Relaxed crystal structures

Cu3MnRh4O9 (P-6m2), relaxed in r2SCAN+U:
{"group": "P-6m2", "cell": {"a": 3.154, "c": 22.743}, "sites": [["Mn", "1c", "1/3", "2/3", 0], ["O", "1a", 0, 0, 0], ["O", "2h", "1/3", "2/3", 0.0871], ["Rh", "2g", 0, 0, 0.1296], ["O", "2i", "2/3", "1/3", 0.1722], ["Cu", "2i", "2/3", "1/3", 0.2532], ["O", "2i", "2/3", "1/3", 0.3341], ["Rh", "2h", "1/3", "2/3", 0.3766], ["O", "2g", 0, 0, 0.419], ["Cu", "1b", 0, 0, 0.5]]}

Cu3FeRh4O9 (P1), relaxed in r2SCAN+U:
{"group": "P1", "cell": {"a": 5.302, "b": 5.302, "c": 8.41, "alpha": 84.44, "beta": 102.2, "gamma": 120.37}, "sites": [["Cu", "1a", 0, 0, 0], ["Cu", "1a", 0.336, 0.6335, 0.0053], ["Cu", "1a", 0.7122, 0.3234, 0.0044], ["O", "1a", 0.0893, -0.0126, 0.2257], ["O", "1a", 0.4285, 0.6598, 0.2316], ["O", "1a", 0.7631, 0.3208, 0.2304], ["Rh", "1a", 0.8069, -0.008, 0.3536], ["Rh", "1a", 0.1366, 0.663, 0.3531], ["Rh", "1a", 0.4659, 0.3219, 0.3502], ["O", "1a", 0.5304, 0.0026, 0.4832], ["O", "1a", 0.1924, 0.3508, 0.4898], ["O", "1a", 0.8347, 0.6425, 0.4865], ["Fe", "1a", 0.5684, 0.6377, 0.6857], ["Rh", "1a", 0.8974, 0.3173, 0.6564], ["O", "1a", 0.9065, -0.0106, 0.7776], ["O", "1a", 0.2675, 0.6138, 0.784], ["O", "1a", 0.6421, 0.3397, 0.7828]]}
